Relaxed structures: C2/m TaSb2(20-1) on P21/c Bi2O3(010)

3 cells of TaSb2(20-1) on 2 of Bi2O3(010), with [1-12] along [101]; the film is strained by +1.0% and +0.2% in the plane and −0.1% along its normal. The learned potential PET-MAD placed the film on the substrate, for up to three pairs of terminations. DFT then relaxed up to 6 Å on each side of the interface, with the rest of the substrate held and the rest of the film rigid, and the same atoms of each slab alone.

The interface (40 Bi, 60 O, 36 Sb and 18 Ta atoms), relaxed in r2SCAN+rVV10:
154
Lattice="-2.9983 6.8692 0 -8.7405 -6.8692 0 0 0 48" pbc="T T F"
O -8.21 -2.061 6.814
O -5.339 4.808 6.814
Bi -6.377 -1.073 6.877
Bi -3.506 5.796 6.877
O -5.357 -2.629 7.871
O -2.486 4.24 7.871
Bi -8.308 1.818 8.008
Bi -2.438 1.818 8.008
O -10.24 0.028 8.155
O -4.371 0.028 8.155
Bi -9.274 -2.022 8.644
Bi -3.404 -2.022 8.644
O -7.157 -0.113 8.623
O -1.288 -0.113 8.623
O -9.299 -4.359 8.763
O -6.428 2.51 8.763
Bi -8.225 -6.011 9.825
Bi -5.354 0.858 9.825
O -6.234 -4.846 9.881
O -3.363 2.023 9.881
O -10.747 -1.4 10.834
O -4.878 -1.4 10.834
Bi -6.779 -2.48 10.928
Bi -3.908 4.389 10.928
O -7.78 -0.859 12.031
O -1.91 -0.859 12.031
Bi -7.925 1.535 12.046
Bi -2.056 1.535 12.046
O -8.689 -3.513 12.159
O -5.818 3.356 12.159
O -5.921 -3.356 12.673
O -3.05 3.513 12.673
Bi -9.683 -1.535 12.786
Bi -3.814 -1.535 12.786
O -9.829 0.859 12.801
O -3.959 0.859 12.801
Bi -7.825 -4.363 13.923
Bi -4.954 2.506 13.923
O -6.9 1.423 14.036
O -1.03 1.423 14.036
O -8.335 -2.012 14.824
O -5.464 4.857 14.824
Bi -6.389 -0.928 14.937
Bi -3.518 5.941 14.937
O -5.395 -2.576 16.06
Bi -8.248 1.9 16.075
Bi -2.378 1.9 16.075
O -2.524 4.293 16.06
O -10.354 0.079 16.187
O -4.485 0.079 16.187
O -7.254 -0.079 16.702
O -1.384 -0.079 16.702
O -9.215 -4.294 16.83
Bi -9.361 -1.9 16.815
Bi -3.491 -1.9 16.815
O -6.344 2.576 16.83
Bi -8.221 -5.941 17.952
Bi -5.35 0.928 17.952
O -6.275 -4.857 18.065
O -3.404 2.012 18.065
O -10.708 -1.423 18.853
O -4.839 -1.423 18.853
Bi -6.785 -2.506 18.966
Bi -3.914 4.363 18.966
O -7.78 -0.859 20.088
O -1.91 -0.859 20.088
Bi -7.925 1.535 20.103
Bi -2.056 1.535 20.103
O -8.689 -3.513 20.216
O -5.818 3.356 20.216
O -9.883 0.845 20.639
O -5.921 -3.356 20.731
O -3.05 3.513 20.731
Bi -9.673 -1.512 20.827
Bi -3.802 -1.517 20.818
O -3.98 0.854 20.793
Bi -7.815 -4.43 21.94
Bi -4.936 2.538 21.974
O -1.103 1.509 22.139
O -7.129 1.542 22.173
O -8.153 -2.249 22.93
Bi -6.313 -1.042 22.896
O -5.408 4.753 22.926
Bi -3.348 5.938 22.954
O -10.058 -0.16 23.519
O -5.247 -2.64 23.908
O -2.423 4.237 23.968
O -4.412 -0.052 24.082
Bi -8.19 1.874 24.066
Bi -2.294 1.931 24.195
O -7.228 -0.13 24.597
O -6.206 2.53 24.627
Bi -9.27 -1.8 24.732
Bi -3.384 -1.985 24.78
O -1.141 -0.081 24.76
O -9.217 -4.245 24.981
Bi -5.381 0.851 25.807
Bi -8.281 -5.941 26.034
O -3.22 1.525 26.273
O -5.709 -4.031 26.824
Sb -3.173 4.934 28.031
Sb -8.947 0.128 28.118
Sb -2.678 1.304 28.249
Sb -5.957 2.705 28.229
Sb -8.609 -3.206 28.261
Sb -5.531 -1.02 28.325
Ta -5.816 -3.851 28.594
Ta -8.669 -6.069 29.053
Ta -2.841 -1.509 29.145
Ta -9.962 -1.487 30.231
Ta -7.021 0.833 30.17
Ta -4.027 3.117 30.218
Sb -7.211 -2.001 30.699
Sb -4.272 0.32 30.776
Sb -1.3 2.607 30.751
Sb -9.701 1.258 31.14
Sb -6.775 3.555 31.181
Sb -3.883 5.875 31.168
Sb -10.013 -1.327 33.145
Sb -7.1 0.962 33.145
Sb -4.186 3.252 33.145
Sb -9.565 -4.948 33.465
Sb -6.651 -2.659 33.465
Sb -3.738 -0.369 33.465
Ta -9.826 1.431 34.1
Ta -6.912 3.721 34.1
Ta -3.999 6.01 34.1
Ta -8.042 -0.841 35.243
Ta -5.128 1.449 35.243
Ta -2.215 3.739 35.243
Sb -8.222 -3.625 35.881
Sb -5.309 -1.335 35.881
Sb -2.395 0.955 35.881
Sb -10.771 -0.373 36.199
Sb -7.858 1.916 36.199
Sb -4.944 4.206 36.199
Sb -8.17 -0.691 38.143
Sb -5.257 1.599 38.143
Sb -2.343 3.889 38.143
Sb -7.708 -4.309 38.568
Sb -4.795 -2.019 38.568
Sb -1.881 0.271 38.568
Ta -10.883 -0.223 39.111
Ta -7.969 2.066 39.111
Ta -5.056 4.356 39.111
Ta -9.141 -2.465 40.171
Ta -6.228 -0.175 40.171
Ta -3.314 2.115 40.171
Sb -9.306 -5.267 41.029
Sb -6.393 -2.978 41.029
Sb -3.479 -0.688 41.029
Sb -8.885 0.219 41.265
Sb -5.971 2.508 41.265
Sb -3.058 4.798 41.265

The strained slab of C2/m TaSb2(20-1) alone (36 Sb and 18 Ta atoms), relaxed in r2SCAN+rVV10:
54
Lattice="-2.9983 6.8692 0 -8.7405 -6.8692 0 0 0 26.88" pbc="T T F"
Sb -9.025 0.344 6.847
Sb -6.111 2.634 6.847
Sb -3.198 4.923 6.847
Sb -8.51 -3.352 7.026
Sb -5.596 -1.062 7.026
Sb -2.683 1.227 7.026
Ta -8.681 -6.143 7.906
Ta -5.768 -3.853 7.906
Ta -2.854 -1.563 7.906
Ta -9.968 -1.46 8.963
Ta -7.055 0.83 8.963
Ta -4.141 3.119 8.963
Sb -7.216 -1.98 9.458
Sb -4.303 0.31 9.458
Sb -1.389 2.6 9.458
Sb -9.751 1.269 9.954
Sb -6.838 3.559 9.954
Sb -3.924 5.849 9.954
Sb -10.062 -1.333 11.915
Sb -7.149 0.957 11.915
Sb -4.235 3.246 11.915
Sb -6.7 -2.665 12.235
Sb -3.787 -0.375 12.235
Sb -0.873 1.915 12.235
Ta -9.875 1.425 12.87
Ta -6.962 3.715 12.87
Ta -4.048 6.005 12.87
Ta -8.091 -0.846 14.013
Ta -5.178 1.443 14.013
Ta -2.264 3.733 14.013
Sb -8.271 -3.631 14.651
Sb -5.358 -1.341 14.651
Sb -2.444 0.949 14.651
Sb -10.82 -0.379 14.969
Sb -7.907 1.91 14.969
Sb -4.993 4.2 14.969
Sb -8.219 -0.697 16.913
Sb -5.306 1.593 16.913
Sb -2.392 3.883 16.913
Sb -7.758 -4.314 17.338
Sb -4.844 -2.025 17.338
Sb -1.931 0.265 17.338
Ta -10.932 -0.229 17.881
Ta -8.018 2.06 17.881
Ta -5.105 4.35 17.881
Ta -9.19 -2.47 18.941
Ta -6.277 -0.181 18.941
Ta -3.363 2.109 18.941
Sb -9.356 -5.273 19.799
Sb -6.442 -2.983 19.799
Sb -3.529 -0.694 19.799
Sb -8.934 0.213 20.035
Sb -6.02 2.503 20.035
Sb -3.107 4.792 20.035
